Relaxed structures: Fm-3m LiI(100) on F-43m TmNiSb(110)

3 cells of LiI(100) on 2 of TmNiSb(110), with [011] along [1-10]; the film is strained by +4.4% and −1.6% in the plane and −0.8% along its normal. The learned potential PET-MAD placed the film on the substrate, for up to three pairs of terminations. DFT then relaxed up to 6 Å on each side of the interface, with the rest of the substrate held and the rest of the film rigid, and the same atoms of each slab alone.

The interface (21 I, 21 Li, 20 Ni, 20 Sb and 20 Tm atoms), relaxed in r2SCAN+rVV10:
102
Lattice="4.4076 0 0 0 12.4665 0 0 0 56" pbc="T T F"
Sb 2.203 0.06 7.261
Tm 2.201 3.171 7.315
Sb 2.203 6.293 7.261
Tm 2.201 9.404 7.315
Ni 4.404 1.489 7.514
Ni 4.404 7.723 7.514
Tm 0 0.003 9.593
Sb 4.405 3.13 9.568
Ni 2.203 4.648 9.588
Tm 0 6.236 9.593
Sb 4.405 9.363 9.568
Ni 2.203 10.881 9.588
Sb 2.204 0 11.836
Ni 0 1.558 11.836
Tm 2.204 3.117 11.836
Sb 2.204 6.233 11.836
Ni 0 7.792 11.836
Tm 2.204 9.35 11.836
Tm 0 0 14.04
Sb 0 3.117 14.04
Ni 2.204 4.675 14.04
Tm 0 6.233 14.04
Sb 0 9.35 14.04
Ni 2.204 10.908 14.04
Sb 2.204 0 16.244
Ni 0 1.558 16.244
Tm 2.204 3.117 16.244
Sb 2.204 6.233 16.244
Ni 0 7.792 16.244
Tm 2.204 9.35 16.244
Tm 0 0 18.448
Sb 0 3.117 18.448
Ni 2.204 4.675 18.448
Tm 0 6.233 18.448
Sb 0 9.35 18.448
Ni 2.204 10.908 18.448
Sb 2.204 0 20.651
Ni 0 1.558 20.651
Tm 2.204 3.117 20.651
Sb 2.204 6.233 20.651
Ni 0 7.792 20.651
Tm 2.204 9.35 20.651
Sb 0 3.11 22.847
Sb 4.407 9.344 22.849
Ni 2.204 4.681 22.852
Tm 0 6.228 22.852
Ni 2.203 10.916 22.857
Tm 0 12.458 22.852
Tm 2.204 3.126 25.047
Sb 2.203 0.013 25.063
Ni 0 1.52 25.054
Sb 2.204 6.251 25.059
Ni 4.406 7.76 25.052
Tm 2.202 9.362 25.059
Ni 2.205 4.684 27.124
Ni 2.201 10.906 27.152
Tm 4.407 0.04 27.257
Sb 0.002 3.137 27.254
Tm 0.001 6.274 27.275
Sb 4.402 9.363 27.262
Li 2.207 2.833 28.95
Li 2.185 8.79 28.986
I 2.21 5.946 29.514
I 2.207 12.453 29.505
I 0.083 9.178 31.278
Li 2.289 10.682 31.597
I 2.207 3.104 33.843
I 2.288 7.155 34.128
Li 0.089 9.045 34.083
I 2.285 11.545 34.115
Li 0.066 1.134 34.204
Li 0.093 5.163 34.169
I 0.067 1.01 37.028
Li 2.27 3.088 37.028
I 0.067 5.165 37.028
Li 2.27 7.243 37.028
I 0.067 9.321 37.028
Li 2.27 11.399 37.028
Li 0.067 1.01 39.99
I 2.27 3.088 39.99
Li 0.067 5.165 39.99
I 2.27 7.243 39.99
Li 0.067 9.321 39.99
I 2.27 11.399 39.99
I 0.067 1.01 42.953
Li 2.27 3.088 42.953
I 0.067 5.165 42.953
Li 2.27 7.243 42.953
I 0.067 9.321 42.953
Li 2.27 11.399 42.953
I 2.271 3.085 45.845
I 2.271 7.24 45.845
I 2.271 11.396 45.845
Li 0.082 1.018 45.969
Li 0.082 5.173 45.969
Li 0.082 9.329 45.969
Li 2.274 3.09 48.629
Li 2.274 7.246 48.629
Li 2.274 11.401 48.629
I 0.071 1.006 48.879
I 0.071 5.162 48.879
I 0.071 9.318 48.879

The strained slab of Fm-3m LiI(100) alone (21 I and 21 Li atoms), relaxed in r2SCAN+rVV10:
42
Lattice="4.4076 0 0 0 12.4665 0 0 0 32" pbc="T T F"
I 0.066 1.018 7.112
I 0.066 5.174 7.112
I 0.066 9.329 7.112
Li 2.268 3.099 7.361
Li 2.268 7.254 7.361
Li 2.268 11.41 7.361
Li 0.062 1.022 10.022
Li 0.062 5.178 10.022
Li 0.062 9.333 10.022
I 2.268 3.098 10.145
I 2.268 7.254 10.145
I 2.268 11.409 10.145
I 0.062 1.022 13.037
Li 2.266 3.1 13.037
I 0.062 5.178 13.037
Li 2.266 7.255 13.037
I 0.062 9.333 13.037
Li 2.266 11.411 13.037
Li 0.062 1.022 15.999
I 2.266 3.1 15.999
Li 0.062 5.178 15.999
I 2.266 7.255 15.999
Li 0.062 9.333 15.999
I 2.266 11.411 15.999
I 0.062 1.022 18.962
Li 2.266 3.1 18.962
I 0.062 5.178 18.962
Li 2.266 7.255 18.962
I 0.062 9.333 18.962
Li 2.266 11.411 18.962
I 2.267 3.097 21.854
I 2.267 7.253 21.854
I 2.267 11.408 21.854
Li 0.077 1.03 21.978
Li 0.077 5.185 21.978
Li 0.077 9.341 21.978
Li 2.27 3.102 24.638
Li 2.27 7.258 24.638
Li 2.27 11.413 24.638
I 0.067 1.019 24.888
I 0.067 5.174 24.888
I 0.067 9.33 24.888
